Relaxed crystal structures

TiSe (Pnma), relaxed in PBE:
{"group": "Pnma", "cell": {"a": 6.486, "b": 3.468, "c": 6.26}, "sites": [["Ti", "4c", 0.0065, 0.25, 0.1935], ["Se", "4c", 0.2159, 0.25, 0.5788]]}

Ti5Se4 (I4/m), relaxed in PBE:
{"group": "I4/m", "cell": {"a": 9.723, "c": 3.491}, "sites": [["Ti", "2a", 0, 0, 0], ["Ti", "8h", 0.3067, 0.3717, 0], ["Se", "8h", 0.0575, 0.2723, 0]]}

Ti2CSe (P63/mmc), relaxed in PBE:
{"group": "P6_3/mmc", "cell": {"a": 3.263, "c": 11.702}, "sites": [["Ti", "4f", "1/3", "2/3", 0.0931], ["Se", "2d", "1/3", "2/3", 0.75], ["C", "2a", 0, 0, 0]]}

Ti2NSe (P63/mmc), relaxed in PBE:
{"group": "P6_3/mmc", "cell": {"a": 3.26, "c": 11.486}, "sites": [["Ti", "4f", "1/3", "2/3", 0.0885], ["Se", "2d", "1/3", "2/3", 0.75], ["N", "2a", 0, 0, 0]]}

TiNbCSe (P-3m1), relaxed in PBE:
{"group": "P-3m1", "cell": {"a": 3.322, "c": 11.869}, "sites": [["Ti", "2d", "1/3", "2/3", 0.0892], ["Nb", "2d", "1/3", "2/3", 0.4073], ["Se", "2d", "2/3", "1/3", 0.2442], ["C", "1a", 0, 0, 0], ["C", "1b", 0, 0, 0.5]]}

TiVCSe (P-3m1), relaxed in PBE:
{"group": "P-3m1", "cell": {"a": 3.24, "c": 11.368}, "sites": [["Ti", "2d", "1/3", "2/3", 0.096], ["V", "2d", "1/3", "2/3", 0.4181], ["Se", "2d", "2/3", "1/3", 0.2585], ["C", "1a", 0, 0, 0], ["C", "1b", 0, 0, 0.5]]}

Ti3MoC2Se2 (P3m1), relaxed in PBE:
{"group": "P3m1", "cell": {"a": 3.278, "c": 11.691}, "sites": [["C", "1a", 0, 0, 0], ["Ti", "1b", "1/3", "2/3", 0.0933], ["Se", "1c", "2/3", "1/3", 0.2493], ["Mo", "1b", "1/3", "2/3", 0.4163], ["C", "1a", 0, 0, 0.503], ["Ti", "1c", "2/3", "1/3", 0.5931], ["Se", "1b", "1/3", "2/3", 0.7507], ["Ti", "1c", "2/3", "1/3", 0.9083]]}

Ti3MoC2Se2 (P63mc), no spin, relaxed in PBE:
{"group": "P6_3mc", "cell": {"a": 3.24, "c": 23.878}, "sites": [["Se", "2a", 0, 0, 0], ["Ti", "2b", "1/3", "2/3", 0.0777], ["C", "2b", "2/3", "1/3", 0.1233], ["Ti", "2a", 0, 0, 0.169], ["Se", "2b", "1/3", "2/3", 0.2478], ["Mo", "2a", 0, 0, 0.3325], ["C", "2b", "1/3", "2/3", 0.3771], ["Ti", "2b", "2/3", "1/3", 0.4235]]}

TiNbCSe (Pnma), relaxed in PBE:
{"group": "Pmcn", "cell": {"a": 3.325, "b": 5.792, "c": 11.776}, "sites": [["C", "4c", 0.25, 0.2607, -0.0016], ["Ti", "4c", 0.25, 0.5827, 0.0914], ["Nb", "4c", 0.75, 0.0825, 0.0894], ["Se", "4c", 0.25, 0.916, 0.2518]]}

NiSe (P63/mmc), relaxed in PBE:
{"group": "P6_3/mmc", "cell": {"a": 3.702, "c": 5.218}, "sites": [["Ni", "2a", 0, 0, 0], ["Se", "2c", "1/3", "2/3", 0.25]]}

Ti3MoC2Se2 (P21/m), relaxed in PBE:
{"group": "P2_1/m", "cell": {"a": 5.676, "b": 3.273, "c": 11.709, "beta": 90.23}, "sites": [["C", "2e", 0.2547, 0.25, -0.0026], ["Ti", "2e", 0.5827, 0.25, 0.0938], ["Mo", "2e", 0.0859, 0.75, 0.0853], ["Se", "2e", 0.9169, 0.25, 0.2518], ["Se", "2e", 0.4149, 0.75, 0.248], ["Ti", "2e", 0.5817, 0.25, 0.4077], ["Ti", "2e", 0.0835, 0.75, 0.4086], ["C", "2e", 0.2513, 0.25, 0.5001]]}

TiNbCSe (P63mc), no spin, relaxed in PBE:
{"group": "P6_3mc", "cell": {"a": 3.325, "c": 11.807}, "sites": [["C", "2a", 0, 0, 0], ["Ti", "2b", "1/3", "2/3", 0.0867], ["Se", "2b", "2/3", "1/3", 0.243], ["Nb", "2b", "1/3", "2/3", 0.4052]]}

TiVCSe (Pnma), relaxed in PBE:
{"group": "Pmcn", "cell": {"a": 3.224, "b": 5.609, "c": 11.417}, "sites": [["C", "4c", 0.25, 0.2453, 0.0017], ["Ti", "4c", 0.25, 0.5855, 0.0931], ["V", "4c", 0.75, 0.0807, 0.0851], ["Se", "4c", 0.25, 0.9159, 0.2505]]}
